Relaxed point defects in TeCd4Si3Be3O12 (P-43n)

Each is one defect in a periodic cell, named by the atoms that it adds and removes. Nearby atoms may have rearranged, and its site needn't be the most stable one. Unless it was free, the lattice is the bulk crystal's, which may come from another functional.

Cd in place of one Te atom (Be12Cd17O48Si12Te3, charge +1, atomic moments summing to 0.5 μB), loosely relaxed in r2SCAN:
92
Lattice="8.5905 8.5905 0 8.5905 0 -8.5905 0 8.5905 -8.5905" pbc="T T T"
Cd 15.521 15.516 -15.455
Cd 10.496 10.497 -15.292
O 7.389 7.392 -13.413
O 9.783 9.783 -13.413
Si 8.606 6.441 -12.874
Be 6.436 8.606 -12.869
Be 10.741 8.551 -12.887
Si 8.556 10.735 -12.887
Te 12.857 12.851 -12.907
O 9.884 7.293 -12.343
O 7.291 9.879 -12.339
O 11.65 9.111 -11.678
O 9.124 11.645 -11.669
O 8.031 5.559 -11.638
O 5.557 8.035 -11.634
Cd 5.856 5.859 -11.308
Cd 11.29 11.277 -11.258
Si 12.884 8.584 -10.751
Be 8.597 4.315 -10.747
Si 4.314 8.601 -10.745
Be 8.586 12.881 -10.746
Cd 10.17 7.038 -10.165
Cd 7.026 10.165 -10.161
Cd 15.574 10.253 -10.084
Cd 10.253 15.573 -10.073
O 9.876 4.861 -9.885
O 12.341 7.333 -9.858
O 4.852 9.878 -9.884
O 13.367 9.864 -9.878
O 7.331 12.336 -9.863
O 9.855 13.364 -9.871
O 7.372 3.796 -9.816
O 3.794 7.368 -9.818
O 5.549 5.549 -9.143
O 11.626 11.616 -9.106
Si 6.442 4.314 -8.582
Si 10.747 4.318 -8.629
Be 4.314 6.437 -8.588
Be 12.898 6.458 -8.619
Te 8.612 8.61 -8.552
Be 12.879 10.733 -8.597
Be 4.314 10.751 -8.635
Si 6.453 12.904 -8.623
Si 10.733 12.873 -8.595
O 5.565 3.032 -8.084
O 11.677 5.531 -8.068
O 3.027 5.559 -8.092
O 5.518 11.689 -8.073
O 9.811 3.813 -7.379
O 13.43 7.346 -7.355
O 3.809 9.807 -7.382
O 7.347 13.426 -7.359
O 7.298 4.85 -7.303
O 4.852 7.294 -7.309
O 12.362 9.855 -7.321
O 9.857 12.361 -7.319
Cd 7.029 7.023 -6.982
Cd 10.198 10.198 -6.957
Be 8.553 4.318 -6.435
Si 4.315 8.557 -6.445
Si 12.882 8.592 -6.442
Be 8.596 12.877 -6.441
Cd 5.891 2.678 -5.924
Cd 2.671 5.896 -5.933
Cd 11.271 5.896 -5.895
Cd 5.903 11.279 -5.903
O 5.565 0.509 -5.561
O 8.066 3.01 -5.588
O 0.505 5.568 -5.567
O 3.014 8.069 -5.594
O 11.626 8.05 -5.556
O 8.056 11.622 -5.551
O 9.111 5.533 -5.511
O 5.54 9.114 -5.53
O 7.354 7.355 -4.817
O 9.829 9.832 -4.801
Te 4.212 4.202 -4.386
Si 8.592 6.45 -4.264
Be 6.452 8.596 -4.272
Be 10.732 8.574 -4.275
Si 8.573 10.734 -4.278
O 9.86 7.313 -3.72
O 7.311 9.862 -3.73
O 3.051 0.528 -3.04
O 0.524 3.051 -3.037
O 8 5.585 -3.001
O 5.576 8.006 -3.006
Cd 5.769 5.777 -2.845
Cd 2.676 2.678 -2.707
Cd 7.668 7.67 -0.953
O 5.634 5.629 -0.587
O 3.01 3.018 -0.53

Cd in place of one Te atom (Be12Cd17O48Si12Te3, charge -1, atomic moments summing to 1.5 μB), relaxed in r2SCAN:
92
Lattice="8.5905 8.5905 0 8.5905 0 -8.5905 0 8.5905 -8.5905" pbc="T T T"
Cd 8.591 8.589 -17.178
Cd 10.147 10.139 -15.639
Cd 15.629 15.627 -15.639
O 7.316 7.31 -13.414
O 9.869 9.865 -13.413
Si 8.584 6.439 -12.889
Be 6.446 8.578 -12.892
Be 10.74 8.596 -12.893
Si 8.601 10.736 -12.89
Te 12.89 12.883 -12.888
O 9.842 7.337 -12.364
O 7.344 9.838 -12.364
O 8.062 5.562 -11.618
O 5.57 8.056 -11.621
O 11.616 9.119 -11.621
O 9.122 11.612 -11.617
Cd 5.89 5.884 -11.298
Cd 11.295 11.29 -11.296
Be 8.586 4.292 -10.741
Si 4.3 8.582 -10.744
Si 12.887 8.594 -10.744
Be 8.6 12.883 -10.741
Cd 10.189 6.992 -10.195
Cd 6.998 10.183 -10.194
Cd 15.63 10.138 -10.141
Cd 10.148 15.626 -10.145
O 7.32 3.771 -9.867
O 3.78 7.316 -9.868
O 4.828 9.841 -9.851
O 13.407 9.86 -9.868
O 9.867 13.403 -9.869
O 9.848 4.823 -9.847
O 12.358 7.335 -9.849
O 7.338 12.352 -9.847
O 5.563 5.559 -9.127
O 11.623 11.616 -9.126
Si 6.445 4.293 -8.601
Si 10.741 4.293 -8.589
Be 4.298 6.44 -8.601
Be 12.888 6.442 -8.588
Te 8.589 8.586 -8.602
Be 4.298 10.733 -8.589
Be 12.889 10.735 -8.601
Si 6.444 12.882 -8.588
Si 10.741 12.882 -8.601
O 5.536 3.055 -8.057
O 3.059 5.53 -8.057
O 11.622 5.561 -8.065
O 5.564 11.613 -8.064
O 9.867 3.773 -7.322
O 7.339 4.824 -7.344
O 4.83 7.335 -7.34
O 13.405 7.315 -7.321
O 12.357 9.84 -7.341
O 3.78 9.859 -7.322
O 9.846 12.352 -7.344
O 7.318 13.403 -7.321
Cd 6.999 6.993 -6.998
Cd 10.189 10.184 -6.997
Be 8.6 4.293 -6.45
Si 4.301 8.594 -6.446
Si 12.885 8.581 -6.445
Be 8.585 12.883 -6.449
Cd 5.901 2.689 -5.902
Cd 2.694 5.897 -5.903
Cd 11.293 5.887 -5.893
Cd 5.89 11.29 -5.891
O 9.121 5.563 -5.572
O 11.615 8.057 -5.568
O 5.571 9.119 -5.568
O 8.063 11.613 -5.571
O 5.531 0.534 -5.535
O 8.057 3.058 -5.534
O 0.538 5.528 -5.535
O 3.063 8.051 -5.536
O 7.344 7.337 -4.829
O 9.841 9.839 -4.828
Te 4.297 4.292 -4.302
Si 8.6 6.44 -4.3
Be 6.447 8.595 -4.298
Be 10.739 8.581 -4.298
Si 8.585 10.736 -4.3
O 9.868 7.312 -3.777
O 7.318 9.863 -3.776
O 3.063 0.535 -3.064
O 0.539 3.057 -3.064
O 8.056 5.527 -3.065
O 5.534 8.049 -3.063
Cd 2.696 2.69 -2.697
Cd 5.9 5.894 -2.697
O 3.061 3.056 -0.542
O 5.534 5.528 -0.542

Cd in place of one Te atom (Be12Cd17O48Si12Te3, charge -3, atomic moments summing to 0.5 μB), loosely relaxed in r2SCAN:
92
Lattice="8.5905 8.5905 0 8.5905 0 -8.5905 0 8.5905 -8.5905" pbc="T T T"
Cd 10.063 10.068 -15.72
Cd 15.645 15.612 -15.683
O 7.29 7.288 -13.455
O 9.848 9.85 -13.445
Si 8.56 6.419 -12.926
Be 6.423 8.564 -12.927
Be 10.706 8.571 -12.942
Si 8.571 10.71 -12.937
Te 12.852 12.846 -12.905
O 9.797 7.327 -12.38
O 7.333 9.798 -12.381
O 8.032 5.54 -11.659
O 5.543 8.037 -11.661
O 11.578 9.078 -11.671
O 9.085 11.589 -11.663
Cd 5.856 5.857 -11.303
Cd 11.256 11.25 -11.285
Be 8.561 4.272 -10.765
Si 4.274 8.559 -10.771
Si 12.853 8.575 -10.781
Be 8.567 12.859 -10.778
Cd 10.186 6.974 -10.222
Cd 6.971 10.183 -10.225
Cd 15.585 10.119 -10.053
Cd 10.112 15.59 -10.059
O 7.266 3.793 -9.914
O 9.804 4.817 -9.852
O 3.782 7.269 -9.918
O 4.814 9.799 -9.855
O 13.307 9.888 -9.932
O 9.877 13.316 -9.916
O 12.315 7.371 -9.818
O 7.362 12.312 -9.817
O 5.53 5.544 -9.129
O 11.589 11.578 -9.109
Si 6.416 4.274 -8.619
Si 10.719 4.262 -8.614
Be 4.263 6.422 -8.619
Be 12.878 6.418 -8.62
Te 8.56 8.552 -8.609
Be 4.252 10.716 -8.614
Be 12.86 10.71 -8.62
Si 6.415 12.87 -8.615
Si 10.714 12.854 -8.611
O 5.501 3.045 -8.066
O 3.037 5.497 -8.063
O 11.614 5.529 -8.097
O 5.517 11.609 -8.097
O 7.326 4.808 -7.374
O 4.8 7.332 -7.377
O 12.332 9.809 -7.359
O 9.815 12.326 -7.354
O 9.866 3.77 -7.325
O 13.386 7.283 -7.317
O 3.763 9.864 -7.321
O 7.279 13.358 -7.316
Cd 6.953 6.962 -6.968
Cd 10.163 10.156 -7.004
Be 8.574 4.255 -6.469
Si 4.255 8.576 -6.467
Si 12.873 8.561 -6.459
Be 8.561 12.862 -6.461
Cd 5.773 2.757 -5.853
Cd 2.752 5.776 -5.85
Cd 11.255 5.865 -5.92
Cd 5.871 11.255 -5.922
O 5.509 0.541 -5.554
O 8.001 3.027 -5.567
O 0.535 5.507 -5.558
O 9.085 5.527 -5.582
O 3.028 8.003 -5.568
O 11.6 8.042 -5.58
O 5.533 9.084 -5.583
O 8.046 11.595 -5.579
O 7.383 7.375 -4.847
O 9.804 9.806 -4.837
Si 8.585 6.413 -4.302
Be 6.413 8.577 -4.299
Be 10.715 8.55 -4.298
Si 8.554 10.715 -4.298
Te 4.472 4.478 -4.117
O 9.884 7.261 -3.801
O 7.266 9.878 -3.793
O 3.052 0.542 -3.088
O 0.543 3.05 -3.088
O 8.033 5.509 -3.076
O 5.5 8.033 -3.08
Cd 2.755 2.755 -2.831
Cd 7.007 7.015 -1.615
O 3.027 3.033 -0.598
O 5.54 5.535 -0.557
Cd 8.592 8.602 -0.054

Cd in place of one Si atom (Be12Cd17O48Si11Te4, charge -2), loosely relaxed in r2SCAN:
92
Lattice="8.5905 8.5905 0 8.5905 0 -8.5905 0 8.5905 -8.5905" pbc="T T T"
Cd 10.302 10.219 -15.657
Cd 15.666 15.581 -15.657
O 7.353 7.407 -13.521
O 9.801 9.842 -13.409
Si 8.552 6.472 -12.94
Be 6.442 8.591 -12.885
Be 10.694 8.591 -12.887
Te 12.842 12.874 -12.944
Si 8.552 10.71 -12.833
O 9.805 7.336 -12.366
O 7.35 9.778 -12.252
O 7.902 5.535 -11.788
O 5.535 7.954 -11.7
O 11.641 9.183 -11.671
O 9.081 11.633 -11.575
Cd 5.813 5.819 -11.284
Cd 11.261 11.341 -11.336
Be 8.637 4.361 -10.948
Si 4.335 8.537 -10.767
Si 12.923 8.699 -10.79
Be 8.539 12.918 -10.694
O 10.037 4.881 -10.517
Cd 15.685 10.248 -10.233
Cd 10.309 6.952 -10.121
Cd 7.076 10.192 -10.115
Cd 10.213 15.633 -10.135
O 12.457 7.466 -9.881
O 13.472 9.973 -9.934
O 7.467 3.813 -9.85
O 3.803 7.279 -9.845
O 4.99 9.684 -9.827
O 7.256 12.385 -9.835
O 9.832 13.439 -9.828
O 5.625 5.539 -9.092
O 11.643 11.651 -9.143
Be 4.25 10.523 -8.659
Te 8.621 0.048 -8.597
Si 6.56 4.296 -8.59
Cd 10.764 4.291 -8.594
Be 4.344 6.4 -8.559
Te 8.617 8.539 -8.585
Be 12.936 10.783 -8.623
Si 6.323 12.887 -8.591
Si 10.736 12.887 -8.59
Be 12.839 6.658 -8.523
O 5.629 3.05 -8.09
O 5.415 11.628 -8.107
O 3.05 5.534 -8.038
O 11.44 6.224 -8.001
O 13.578 7.495 -7.351
O 9.832 12.333 -7.353
O 7.467 4.781 -7.331
O 3.866 9.72 -7.297
O 12.395 9.903 -7.337
O 7.256 13.388 -7.347
O 4.882 7.211 -7.25
Cd 10.217 10.142 -7.04
Cd 7.094 6.936 -6.946
O 10.036 3.709 -6.667
Be 8.538 12.853 -6.487
Si 4.332 8.484 -6.393
Si 12.923 8.645 -6.414
Be 8.637 4.23 -6.233
Cd 5.788 11.241 -5.951
Cd 5.813 2.771 -5.896
Cd 11.169 5.826 -5.931
Cd 2.668 5.843 -5.845
O 8.001 11.543 -5.676
O 0.489 5.548 -5.607
O 5.532 0.636 -5.478
O 3.052 7.999 -5.511
O 11.672 8.07 -5.549
O 5.572 9.079 -5.532
O 7.901 3.058 -5.392
O 9.019 5.588 -5.423
O 9.831 9.804 -4.886
O 7.315 7.356 -4.785
Si 8.55 10.687 -4.402
Be 6.442 8.591 -4.295
Be 10.782 8.59 -4.295
Te 4.258 4.305 -4.247
Si 8.553 6.494 -4.188
O 7.312 9.828 -3.804
O 9.836 7.373 -3.704
O 0.427 3.004 -3.168
O 5.57 8.101 -3.059
O 3.086 0.522 -3.045
O 8.002 5.636 -2.915
Cd 2.578 2.764 -2.662
Cd 5.79 5.94 -2.64
O 2.85 2.36 -0.596
O 5.414 5.555 -0.485

Cd in place of one Si atom (Be12Cd17O48Si11Te4, charge -1, atomic moments summing to 0.9 μB), loosely relaxed in r2SCAN:
92
Lattice="8.5905 8.5905 0 8.5905 0 -8.5905 0 8.5905 -8.5905" pbc="T T T"
Cd 10.248 10.144 -15.62
Cd 15.622 15.58 -15.63
O 7.345 7.384 -13.486
O 9.819 9.84 -13.398
Si 8.569 6.466 -12.932
Be 6.442 8.592 -12.886
Be 10.718 8.59 -12.886
Te 12.88 12.891 -12.895
Si 8.568 10.716 -12.84
O 9.824 7.337 -12.376
O 7.339 9.804 -12.286
O 7.974 5.543 -11.733
O 5.541 7.989 -11.678
O 11.643 9.178 -11.662
O 9.074 11.633 -11.576
Cd 5.851 5.842 -11.284
Cd 11.262 11.34 -11.322
Be 8.675 4.339 -10.915
Si 4.316 8.544 -10.762
Si 12.92 8.688 -10.777
Be 8.53 12.915 -10.691
O 10.117 4.897 -10.468
Cd 10.248 7.031 -10.151
Cd 15.676 10.239 -10.22
Cd 7.036 10.195 -10.137
Cd 10.216 15.617 -10.135
O 12.415 7.464 -9.863
O 13.474 9.958 -9.919
O 7.521 3.802 -9.831
O 3.812 7.28 -9.844
O 4.915 9.74 -9.837
O 7.225 12.389 -9.837
O 9.825 13.429 -9.827
O 5.657 5.541 -9.091
O 11.651 11.652 -9.136
Te 8.585 0.016 -8.585
Si 6.59 4.296 -8.591
Cd 10.746 4.289 -8.588
Be 4.354 6.395 -8.562
Te 8.587 8.588 -8.585
Be 4.214 10.558 -8.634
Be 12.946 10.788 -8.619
Si 6.294 12.885 -8.589
Si 10.738 12.886 -8.591
Be 12.797 6.62 -8.545
O 5.659 3.049 -8.092
O 5.369 11.641 -8.093
O 3.059 5.532 -8.046
O 11.35 6.174 -7.991
O 9.825 12.342 -7.355
O 7.52 4.792 -7.349
O 4.886 7.224 -7.263
O 13.499 7.435 -7.34
O 3.823 9.718 -7.316
O 12.403 9.901 -7.338
O 7.227 13.388 -7.345
Cd 7.09 6.949 -6.964
Cd 10.215 10.154 -7.044
O 10.116 3.686 -6.714
Be 8.53 12.858 -6.492
Si 4.328 8.492 -6.405
Si 12.907 8.637 -6.42
Be 8.675 4.252 -6.267
Cd 5.852 2.748 -5.898
Cd 2.672 5.838 -5.858
Cd 11.226 5.858 -5.856
Cd 5.798 11.255 -5.938
O 8 11.559 -5.662
O 0.483 5.549 -5.606
O 5.543 0.601 -5.507
O 3.048 8.003 -5.524
O 11.654 8.081 -5.547
O 5.564 9.09 -5.539
O 7.975 3.048 -5.449
O 9.061 5.57 -5.425
O 9.832 9.815 -4.883
O 7.324 7.35 -4.799
Si 8.555 10.7 -4.393
Te 4.287 4.299 -4.297
Be 6.443 8.59 -4.295
Be 10.758 8.591 -4.295
Si 8.557 6.482 -4.199
O 7.317 9.837 -3.794
O 9.838 7.362 -3.709
O 0.47 3.021 -3.167
O 3.066 0.514 -3.045
O 5.566 8.087 -3.05
O 8 5.622 -2.932
Cd 2.639 2.739 -2.746
Cd 5.796 5.921 -2.648
O 2.779 2.416 -0.614
O 5.356 5.53 -0.493

Be in place of one O atom (Be13Cd16O47Si12Te4, charge +2), loosely relaxed in r2SCAN:
92
Lattice="8.5905 8.5905 0 8.5905 0 -8.5905 0 8.5905 -8.5905" pbc="T T T"
Te 8.768 8.736 -17.104
Cd 15.614 15.605 -15.885
Cd 10.187 10.224 -15.054
O 7.496 7.459 -13.493
Be 8.54 8.586 -12.959
Si 8.638 10.931 -13.021
Te 12.899 12.874 -12.969
Si 8.596 6.329 -12.926
Be 6.304 8.583 -12.939
Be 11.057 8.277 -12.755
O 9.659 7.567 -12.414
O 7.593 9.717 -12.437
O 9.19 11.65 -11.689
O 8.042 5.568 -11.644
O 5.596 8.082 -11.643
O 11.668 9.097 -11.632
Cd 5.809 5.849 -11.287
Cd 11.377 11.332 -11.31
Si 4.295 8.583 -10.755
Be 8.606 12.91 -10.758
Be 8.561 4.265 -10.732
Si 12.93 8.581 -10.698
Cd 15.65 10.15 -10.164
Cd 6.951 10.202 -10.165
Cd 10.154 15.612 -10.175
O 7.283 3.757 -9.899
Cd 10.187 6.938 -9.861
O 3.77 7.293 -9.925
O 7.33 12.345 -9.884
O 9.843 13.422 -9.87
O 9.802 4.789 -9.814
O 12.347 7.33 -9.831
O 4.818 9.809 -9.817
O 13.449 9.851 -9.843
O 5.549 5.573 -9.157
O 11.627 11.612 -9.164
Si 10.701 4.239 -8.551
Si 6.437 4.318 -8.628
Be 4.292 6.449 -8.642
Be 12.881 6.41 -8.578
Te 8.556 8.649 -8.56
Be 4.252 10.718 -8.557
Be 12.896 10.751 -8.609
Si 6.451 12.858 -8.596
Si 10.741 12.872 -8.634
O 5.532 3.084 -8.066
O 3.049 5.539 -8.12
O 11.576 5.551 -8.075
O 5.568 11.594 -8.067
O 7.354 4.897 -7.419
O 4.799 7.341 -7.37
O 9.881 12.346 -7.353
O 7.369 13.416 -7.359
O 9.815 3.728 -7.283
O 13.433 7.327 -7.33
O 3.681 9.846 -7.266
O 12.367 9.86 -7.347
Cd 6.976 7.028 -6.992
Cd 10.198 10.179 -6.983
Be 8.542 4.377 -6.479
Si 4.287 8.575 -6.451
Si 12.881 8.593 -6.464
Be 8.616 12.847 -6.479
Cd 2.817 5.737 -5.99
Cd 5.709 2.789 -5.921
Cd 11.275 5.899 -5.888
Cd 5.913 11.249 -5.898
O 5.536 0.571 -5.559
O 9.117 5.608 -5.59
O 11.626 8.065 -5.579
O 8.067 11.619 -5.577
O 7.841 3.253 -5.482
O 0.619 5.504 -5.545
O 3.061 7.961 -5.521
O 5.527 9.097 -5.542
O 7.327 7.344 -4.829
O 9.845 9.847 -4.828
Si 8.596 6.468 -4.308
Be 6.444 8.586 -4.284
Be 10.74 8.594 -4.308
Si 8.582 10.733 -4.306
Te 4.241 4.295 -4.176
O 9.855 7.345 -3.761
O 7.318 9.856 -3.769
O 3.076 0.543 -3.081
O 0.512 3.05 -3.056
O 8.074 5.556 -3.058
O 5.568 8.036 -3.014
Cd 2.641 2.661 -2.65
Cd 5.928 5.875 -2.701
O 3.034 3.029 -0.514
O 5.567 5.545 -0.515

Be in place of one O atom (Be13Cd16O47Si12Te4, charge -2), loosely relaxed in r2SCAN:
92
Lattice="8.5905 8.5905 0 8.5905 0 -8.5905 0 8.5905 -8.5905" pbc="T T T"
Te 8.826 8.854 -16.985
Cd 15.653 15.783 -15.695
Cd 10.502 10.405 -14.63
O 7.33 7.513 -13.429
Be 11.31 8.277 -13.111
Si 8.574 6.593 -12.946
Be 6.268 8.725 -12.877
Si 8.189 10.827 -12.813
Be 9.531 9.25 -12.678
Te 12.698 12.633 -12.7
O 9.841 7.631 -12.576
O 6.696 10.244 -12.328
O 12.195 8.725 -12.01
O 8.791 11.931 -11.79
O 5.502 8.017 -11.655
O 8.165 5.756 -11.612
Cd 5.857 5.816 -11.513
Be 8.644 4.374 -10.771
Si 13.125 8.484 -10.754
Si 4.261 8.585 -10.763
Cd 10.526 10.445 -10.834
Be 8.545 13.011 -10.717
Cd 10.234 7.138 -10.183
Cd 15.688 10.085 -10.146
Cd 6.965 10.252 -10.134
Cd 10.044 15.696 -10.119
O 7.374 3.749 -9.967
O 3.688 7.329 -9.911
O 12.429 7.288 -9.871
O 4.776 9.843 -9.858
O 13.447 9.814 -9.883
O 9.866 4.888 -9.809
O 7.352 12.42 -9.751
O 9.838 13.488 -9.844
O 5.584 5.527 -9.308
O 11.579 11.601 -9.144
Si 6.465 4.294 -8.724
Be 4.369 6.434 -8.733
Be 12.873 10.733 -8.693
Si 10.768 12.913 -8.659
Be 12.866 6.41 -8.567
Be 4.292 10.722 -8.555
Si 10.728 4.315 -8.53
Te 8.525 8.607 -8.537
Si 6.426 12.903 -8.511
O 5.538 3.06 -8.177
O 3.157 5.513 -8.135
O 11.587 5.598 -7.986
O 5.603 11.595 -7.994
O 5.044 7.369 -7.592
O 7.369 4.812 -7.468
O 13.445 7.331 -7.376
O 12.32 9.83 -7.41
O 9.869 3.741 -7.274
O 3.849 9.796 -7.338
O 9.874 12.472 -7.331
O 7.293 13.545 -7.291
Cd 10.157 10.248 -7.086
Cd 7.109 6.923 -6.965
Si 4.455 8.497 -6.594
Be 8.545 4.239 -6.461
Si 12.821 8.558 -6.515
Be 8.543 12.97 -6.454
Cd 5.731 2.7 -5.997
Cd 2.684 5.603 -5.998
Cd 11.324 5.758 -5.758
O 3.257 7.703 -5.81
Cd 5.786 11.259 -5.774
O 5.447 0.524 -5.609
O 7.859 3.039 -5.641
O 0.506 5.643 -5.557
O 11.563 8.012 -5.642
O 8.038 11.684 -5.606
O 9.077 5.495 -5.487
O 5.604 9.019 -5.547
O 9.857 9.894 -4.894
O 7.413 7.365 -4.843
Be 10.738 8.603 -4.356
Si 8.621 10.816 -4.354
Si 8.62 6.459 -4.254
Be 6.554 8.579 -4.265
Te 4.267 4.292 -4.229
O 9.897 7.348 -3.773
O 7.38 9.924 -3.792
O 3.052 0.568 -3.113
O 0.602 3.169 -3.149
O 8.059 5.774 -2.887
O 5.973 8.016 -2.791
Cd 5.887 5.803 -2.661
Cd 2.712 2.693 -2.619
O 3.091 3.112 -0.496
O 5.472 5.482 -0.508

Be in place of one O atom (Be13Cd16O47Si12Te4, charge +3, atomic moments summing to 0.5 μB), loosely relaxed in r2SCAN:
92
Lattice="8.5905 8.5905 0 8.5905 0 -8.5905 0 8.5905 -8.5905" pbc="T T T"
Te 8.676 8.676 -17.158
Cd 15.581 15.561 -15.823
Cd 10.194 10.249 -15.466
O 7.464 7.427 -13.413
Be 6.221 8.499 -12.952
Te 12.926 12.886 -12.996
Si 8.595 6.276 -12.918
Si 8.598 10.983 -12.949
Be 11.042 8.265 -12.753
Be 8.443 8.486 -12.756
O 9.642 7.545 -12.398
O 7.652 9.73 -12.401
O 9.254 11.71 -11.701
O 8.038 5.518 -11.643
O 5.584 8.059 -11.628
O 11.648 9.093 -11.64
Cd 5.799 5.81 -11.279
Cd 11.461 11.348 -11.315
Be 8.578 4.252 -10.72
Si 4.292 8.585 -10.746
Si 12.919 8.589 -10.708
Be 8.616 12.95 -10.733
Cd 15.607 10.19 -10.193
Cd 10.187 15.611 -10.191
Cd 6.956 10.201 -10.049
O 7.307 3.765 -9.867
Cd 10.197 6.963 -9.86
O 3.773 7.313 -9.888
O 13.42 9.879 -9.87
O 7.351 12.348 -9.89
O 9.84 13.449 -9.85
O 9.833 4.811 -9.843
O 12.351 7.338 -9.837
O 4.821 9.831 -9.842
O 11.618 11.618 -9.169
O 5.56 5.587 -9.141
Si 6.438 4.323 -8.612
Si 10.727 4.275 -8.58
Be 4.293 6.446 -8.623
Be 12.893 6.423 -8.586
Be 4.282 10.731 -8.58
Be 12.884 10.761 -8.616
Si 6.467 12.867 -8.606
Si 10.738 12.876 -8.628
Te 8.555 8.623 -8.525
O 5.53 3.081 -8.08
O 3.054 5.536 -8.114
O 11.593 5.57 -8.082
O 5.597 11.587 -8.089
O 7.331 4.889 -7.38
O 7.374 13.406 -7.356
O 9.823 3.775 -7.313
O 4.775 7.314 -7.32
O 13.431 7.334 -7.337
O 3.727 9.848 -7.302
O 12.375 9.875 -7.345
O 9.885 12.34 -7.349
Cd 6.952 7.023 -6.973
Cd 10.208 10.19 -6.966
Be 8.556 4.394 -6.496
Si 12.87 8.595 -6.474
Be 8.625 12.836 -6.484
Si 4.275 8.583 -6.442
Cd 2.832 5.759 -5.995
Cd 5.704 2.767 -5.949
Cd 11.262 5.911 -5.891
Cd 5.934 11.242 -5.907
O 5.533 0.552 -5.56
O 7.913 3.151 -5.568
O 0.621 5.515 -5.567
O 9.108 5.587 -5.571
O 2.985 8.029 -5.554
O 11.619 8.069 -5.585
O 8.08 11.629 -5.561
O 5.505 9.099 -5.525
O 7.326 7.35 -4.824
O 9.849 9.847 -4.819
Si 8.591 6.47 -4.302
Be 6.441 8.591 -4.283
Be 10.737 8.592 -4.308
Si 8.588 10.731 -4.296
Te 4.267 4.312 -4.187
O 9.859 7.337 -3.765
O 7.311 9.863 -3.774
O 3.07 0.528 -3.075
O 8.066 5.561 -3.052
O 0.52 3.026 -3.03
O 5.563 8.049 -3.016
Cd 2.654 2.651 -2.663
Cd 5.93 5.902 -2.69
O 3.029 3.023 -0.506
O 5.577 5.55 -0.515

Be in place of one O atom (Be13Cd16O47Si12Te4, charge -1, atomic moments summing to 0.6 μB), loosely relaxed in r2SCAN:
92
Lattice="8.5905 8.5905 0 8.5905 0 -8.5905 0 8.5905 -8.5905" pbc="T T T"
Te 8.777 8.835 -17.023
Cd 15.638 15.759 -15.693
Cd 10.346 10.257 -14.795
O 7.395 7.525 -13.435
Be 11.351 8.134 -13.047
Si 8.597 6.565 -12.932
Be 6.328 8.698 -12.884
Si 8.318 10.898 -12.806
Te 12.665 12.658 -12.697
Be 9.606 9.194 -12.594
O 9.873 7.596 -12.508
O 6.919 10.145 -12.324
O 12.025 8.912 -11.968
O 8.871 12.029 -11.813
O 5.53 8.023 -11.664
O 8.162 5.739 -11.604
Cd 5.836 5.805 -11.507
Be 8.627 4.341 -10.772
Si 13.036 8.538 -10.775
Si 4.28 8.577 -10.774
Cd 10.418 10.506 -10.741
Be 8.535 13.07 -10.71
Cd 15.644 10.1 -10.17
Cd 10.076 15.716 -10.15
Cd 10.174 7.025 -10.065
Cd 6.959 10.241 -10.103
O 7.35 3.742 -9.978
O 3.709 7.315 -9.928
O 12.374 7.3 -9.922
O 4.787 9.827 -9.851
O 13.418 9.819 -9.868
O 9.844 4.827 -9.798
O 7.339 12.423 -9.778
O 9.82 13.522 -9.82
O 5.601 5.544 -9.3
O 11.558 11.61 -9.158
Si 6.465 4.297 -8.726
Be 4.38 6.442 -8.734
Be 12.863 10.751 -8.679
Si 10.762 12.933 -8.653
Be 12.854 6.429 -8.589
Si 10.735 4.29 -8.523
Te 8.546 8.598 -8.536
Be 4.281 10.708 -8.548
Si 6.417 12.902 -8.525
O 5.526 3.076 -8.176
O 3.172 5.515 -8.13
O 11.564 5.612 -8.018
O 5.6 11.586 -8.007
O 5.049 7.393 -7.6
O 7.381 4.796 -7.469
O 13.436 7.365 -7.41
O 12.333 9.869 -7.379
O 9.89 3.727 -7.256
O 3.778 9.777 -7.329
O 9.884 12.474 -7.325
O 7.296 13.533 -7.3
Cd 10.167 10.254 -7.055
Cd 7.117 6.918 -6.986
Si 4.456 8.504 -6.589
Be 8.57 4.255 -6.465
Si 12.84 8.58 -6.51
Be 8.553 12.966 -6.454
Cd 5.785 2.685 -6.019
Cd 2.725 5.533 -5.991
Cd 11.315 5.781 -5.768
Cd 5.798 11.311 -5.777
O 3.327 7.654 -5.744
O 5.485 0.523 -5.602
O 7.92 3.026 -5.641
O 11.586 8.026 -5.637
O 5.6 9.071 -5.572
O 8.047 11.682 -5.605
O 9.061 5.514 -5.497
O 0.542 5.634 -5.546
O 7.397 7.389 -4.863
O 9.858 9.89 -4.883
Be 10.747 8.605 -4.358
Si 8.615 10.806 -4.351
Si 8.604 6.485 -4.267
Be 6.527 8.604 -4.303
Te 4.312 4.224 -4.226
O 9.897 7.353 -3.791
O 7.369 9.919 -3.791
O 3.063 0.56 -3.111
O 0.595 3.155 -3.145
O 8.037 5.819 -2.888
O 5.823 8.042 -2.903
Cd 5.866 5.843 -2.661
Cd 2.695 2.676 -2.614
O 3.097 3.096 -0.493
O 5.463 5.492 -0.511
